Relaxed structures: Si0.6875Ge0.3125/Si0.96875Sn0.03125 on Si(001)

Each layer is strained to the substrate's lattice, and an alloy is one quasirandom cell.

A superlattice of the two layers (Ge16Si79Sn), relaxed in r2SCAN:
96
Lattice="7.682 0 0 0 7.682 0 0 0 33.0817" pbc="T T T"
Si 0.004 0.002 0.649
Si 0.024 3.839 0.656
Si 3.814 3.845 0.653
Ge 3.837 7.678 0.668
Si 5.796 0.005 2.027
Ge 5.758 3.835 2.025
Si 1.92 3.86 2.042
Si 1.886 7.662 2.047
Ge 1.917 1.916 3.443
Si 1.891 5.766 3.419
Ge 5.793 5.791 3.442
Ge 5.766 1.889 3.468
Si 0.029 5.748 4.84
Ge 3.811 5.804 4.832
Si 0.006 1.935 4.861
Si 3.835 1.882 4.857
Si 0.005 3.845 6.201
Ge 3.838 3.821 6.22
Si 3.834 0.022 6.273
Ge 0.007 7.679 6.252
Si 5.742 0.001 7.647
Ge 1.887 3.839 7.646
Ge 5.797 3.843 7.64
Si 1.94 0.004 7.65
Si 1.914 1.894 9.026
Si 5.768 1.899 9.032
Si 1.917 5.789 9.021
Si 5.765 5.785 9.027
Si 0.008 1.903 10.392
Si 3.833 1.936 10.373
Si 3.836 5.747 10.368
Si 0.004 5.781 10.388
Si 0.029 3.841 11.72
Si 3.809 3.845 11.734
Si 0.005 0.002 11.776
Ge 3.836 7.679 11.773
Si 5.788 0.005 13.141
Ge 5.766 3.836 13.091
Si 1.913 3.86 13.122
Si 1.894 7.663 13.163
Ge 1.916 1.93 14.541
Si 1.892 5.752 14.517
Ge 5.793 5.774 14.532
Ge 5.766 1.908 14.556
Si 0.026 5.752 15.936
Ge 3.815 5.757 15.929
Si 0.001 1.929 15.958
Si 3.84 1.925 15.952
Si 3.845 0.02 17.308
Si 0.004 3.844 17.316
Si 3.838 3.821 17.328
Si 7.68 7.678 17.287
Si 1.917 0.004 18.631
Si 1.919 3.836 18.687
Si 5.764 3.842 18.682
Si 5.767 7.68 18.67
Si 1.916 1.888 20.012
Si 5.767 1.917 20.044
Si 1.921 5.793 20.004
Si 5.761 5.764 20.046
Si 0.02 1.896 21.392
Si 3.822 1.895 21.382
Si 0.022 5.786 21.384
Si 3.82 5.786 21.384
Si 0.116 3.842 22.685
Si 3.726 3.84 22.68
Si 3.839 0 22.792
Si 0.002 7.68 22.795
Si 1.922 -0.001 24.159
Si 1.922 3.841 24.151
Sn 5.761 3.841 24.161
Si 5.76 7.681 24.168
Si 1.921 1.917 25.526
Si 1.922 5.765 25.527
Si 5.761 1.802 25.637
Si 5.76 5.879 25.638
Si 0.024 1.895 26.932
Si 3.817 1.897 26.936
Si 0.023 5.785 26.934
Si 3.817 5.784 26.937
Si 0.029 0 28.319
Si 3.811 0 28.32
Si 0 3.84 28.264
Si 3.84 3.84 28.272
Si 1.916 3.841 29.633
Si 5.765 3.839 29.632
Si 5.761 0.001 29.651
Si 1.92 7.681 29.694
Si 1.918 1.934 31.013
Si 5.763 1.928 31.011
Si 1.916 5.747 31.016
Si 5.765 5.753 31.004
Si 0.005 1.927 32.375
Si 3.835 1.946 32.364
Si 3.841 5.736 32.356
Si 7.681 5.755 32.378
